Relaxed structures: Tl(0001) on SnO2(110) (rutile structure)

The metal film is strained to fit the substrate, and the learned potential PET-MAD placed it. DFT then relaxed the substrate's upper half and the film's two nearest planes, with the rest of the film rigid.

The strained film alone (48 Tl atoms), relaxed in r2SCAN+rVV10:
48
Lattice="0 -9.5923 0 13.4236 -3.1974 0 0 0 30.9067" pbc="T T F"
Tl 12.151 -11.971 17.01
Tl 8.793 -11.141 17.02
Tl 5.446 -10.295 17.018
Tl 2.078 -9.508 17.02
Tl 11.065 -8.5 17.042
Tl 7.705 -7.655 17.038
Tl 4.359 -6.83 17.035
Tl 0.997 -6.085 17.008
Tl 13.232 -5.801 17.016
Tl 9.876 -5.053 17.043
Tl 6.519 -4.171 17.015
Tl 3.163 -3.362 17.05
Tl 10.775 -10.479 19.694
Tl 7.418 -9.667 19.702
Tl 4.056 -8.854 19.695
Tl 0.694 -8.054 19.704
Tl 13.044 -7.811 19.7
Tl 9.681 -7.024 19.722
Tl 6.331 -6.192 19.713
Tl 2.957 -5.404 19.705
Tl 11.882 -4.34 19.703
Tl 8.519 -3.538 19.706
Tl 5.166 -2.724 19.698
Tl 1.79 -1.916 19.706
Tl 12.171 -11.915 22.28
Tl 8.815 -11.116 22.28
Tl 5.459 -10.317 22.28
Tl 2.103 -9.517 22.28
Tl 11.052 -8.451 22.28
Tl 7.696 -7.652 22.28
Tl 4.34 -6.853 22.28
Tl 0.984 -6.053 22.28
Tl 13.289 -5.787 22.28
Tl 9.933 -4.988 22.28
Tl 6.577 -4.188 22.28
Tl 3.221 -3.389 22.28
Tl 10.679 -10.494 25.038
Tl 7.323 -9.695 25.038
Tl 3.967 -8.896 25.038
Tl 0.611 -8.096 25.038
Tl 12.916 -7.83 25.038
Tl 9.56 -7.03 25.038
Tl 6.204 -6.231 25.038
Tl 2.849 -5.432 25.038
Tl 11.798 -4.366 25.038
Tl 8.442 -3.566 25.038
Tl 5.086 -2.767 25.038
Tl 1.73 -1.968 25.038

The substrate's slab alone (72 O and 36 Sn atoms), relaxed in r2SCAN+rVV10:
108
Lattice="0 -9.5923 0 13.4236 -3.1974 0 0 0 30.9067" pbc="T T F"
O 3.355 -9.592 5.5
O 10.067 -9.592 5.5
O 3.355 -6.395 5.5
O 10.067 -6.395 5.5
O 3.355 -3.197 5.5
O 10.067 -3.197 5.5
O 7.956 -11.191 6.657
Sn 10.068 -11.191 6.673
O 12.179 -11.191 6.657
O 1.244 -7.994 6.657
Sn 3.356 -7.994 6.673
O 5.467 -7.994 6.657
O 7.956 -7.994 6.657
Sn 10.068 -7.994 6.673
O 12.179 -7.994 6.657
O 1.244 -4.796 6.657
Sn 3.356 -4.796 6.673
O 5.467 -4.796 6.657
O 7.956 -4.796 6.657
Sn 10.068 -4.796 6.673
O 12.179 -4.796 6.657
O 1.244 -1.599 6.657
Sn 3.356 -1.599 6.673
O 5.467 -1.599 6.657
Sn 6.712 -9.592 6.886
Sn 0 -6.395 6.886
Sn 6.712 -6.395 6.886
Sn 0 -3.198 6.886
Sn 6.712 -3.198 6.886
Sn 0 0 6.886
O 3.356 -9.592 8.12
O 10.068 -9.592 8.12
O 3.356 -6.395 8.12
O 10.068 -6.395 8.12
O 3.356 -3.198 8.12
O 10.068 -3.198 8.12
O 6.712 -9.592 8.879
O 0 -6.395 8.879
O 6.712 -6.395 8.879
O 0 -3.197 8.879
O 6.712 -3.197 8.879
O 0 0 8.879
O 8.764 -11.191 10.178
O 11.371 -11.191 10.178
Sn 3.356 -9.592 10.178
Sn 10.068 -9.592 10.178
Sn 0 -7.994 10.178
O 2.052 -7.994 10.178
O 4.66 -7.994 10.178
Sn 6.712 -7.994 10.178
O 8.764 -7.994 10.178
O 11.371 -7.994 10.178
Sn 3.356 -6.395 10.178
Sn 10.068 -6.395 10.178
Sn 0 -4.796 10.178
O 2.052 -4.796 10.178
O 4.66 -4.796 10.178
Sn 6.712 -4.796 10.178
O 8.764 -4.796 10.178
O 11.371 -4.796 10.178
Sn 3.356 -3.197 10.178
Sn 10.068 -3.197 10.178
Sn 0 -1.599 10.178
O 2.052 -1.599 10.178
O 4.66 -1.599 10.178
Sn 6.712 -1.599 10.178
O 6.712 -9.592 11.476
O 0 -6.395 11.476
O 6.712 -6.395 11.476
O 0 -3.197 11.476
O 6.712 -3.197 11.476
O 0 0 11.476
O 3.355 -9.592 12.235
O 10.066 -9.592 12.235
O 3.355 -6.395 12.235
O 10.066 -6.395 12.235
O 3.355 -3.197 12.235
O 10.066 -3.197 12.235
Sn 6.71 -9.592 13.468
Sn -0.001 -6.395 13.468
Sn 6.71 -6.395 13.468
Sn -0.001 -3.198 13.468
Sn 6.71 -3.197 13.468
Sn -0.001 0 13.468
O 7.955 -11.191 13.698
Sn 10.066 -11.191 13.682
O 12.178 -11.191 13.697
O 1.243 -7.994 13.698
Sn 3.355 -7.994 13.682
O 5.466 -7.994 13.697
O 7.955 -7.994 13.698
Sn 10.066 -7.994 13.682
O 12.178 -7.994 13.697
O 1.243 -4.796 13.698
Sn 3.355 -4.796 13.682
O 5.466 -4.796 13.697
O 7.955 -4.796 13.698
Sn 10.066 -4.796 13.682
O 12.178 -4.796 13.697
O 1.243 -1.599 13.698
Sn 3.355 -1.599 13.682
O 5.466 -1.599 13.697
O 3.355 -9.592 14.854
O 10.067 -9.592 14.854
O 3.355 -6.395 14.854
O 10.067 -6.395 14.854
O 3.355 -3.197 14.854
O 10.067 -3.197 14.854

The strained film alone (48 Tl atoms), relaxed in r2SCAN+rVV10:
48
Lattice="0 -9.5923 0 13.4236 -3.1974 0 0 0 30.9067" pbc="T T F"
Tl 12.2 -11.781 17.42
Tl 8.844 -10.982 17.42
Tl 5.488 -10.182 17.42
Tl 2.132 -9.383 17.42
Tl 11.081 -8.317 17.42
Tl 7.725 -7.518 17.42
Tl 4.369 -6.718 17.42
Tl 1.013 -5.919 17.42
Tl 13.318 -5.652 17.42
Tl 9.962 -4.853 17.42
Tl 6.606 -4.054 17.42
Tl 3.251 -3.254 17.42
Tl 10.761 -10.359 20.089
Tl 7.405 -9.559 20.089
Tl 4.049 -8.76 20.089
Tl 0.693 -7.961 20.089
Tl 12.998 -7.694 20.089
Tl 9.642 -6.895 20.089
Tl 6.286 -6.096 20.089
Tl 2.93 -5.296 20.089
Tl 11.88 -4.23 20.089
Tl 8.524 -3.431 20.089
Tl 5.168 -2.632 20.089
Tl 1.812 -1.832 20.089
Tl 12.154 -11.815 22.664
Tl 8.798 -11.015 22.664
Tl 5.442 -10.216 22.664
Tl 2.086 -9.416 22.664
Tl 11.035 -8.351 22.664
Tl 7.679 -7.551 22.664
Tl 4.324 -6.752 22.664
Tl 0.968 -5.953 22.664
Tl 13.273 -5.686 22.664
Tl 9.917 -4.887 22.664
Tl 6.561 -4.087 22.664
Tl 3.205 -3.288 22.664
Tl 10.662 -10.393 25.422
Tl 7.307 -9.594 25.422
Tl 3.951 -8.795 25.422
Tl 0.595 -7.995 25.422
Tl 12.9 -7.729 25.422
Tl 9.544 -6.93 25.422
Tl 6.188 -6.13 25.422
Tl 2.832 -5.331 25.422
Tl 11.781 -4.265 25.422
Tl 8.425 -3.466 25.422
Tl 5.069 -2.666 25.422
Tl 1.713 -1.867 25.422
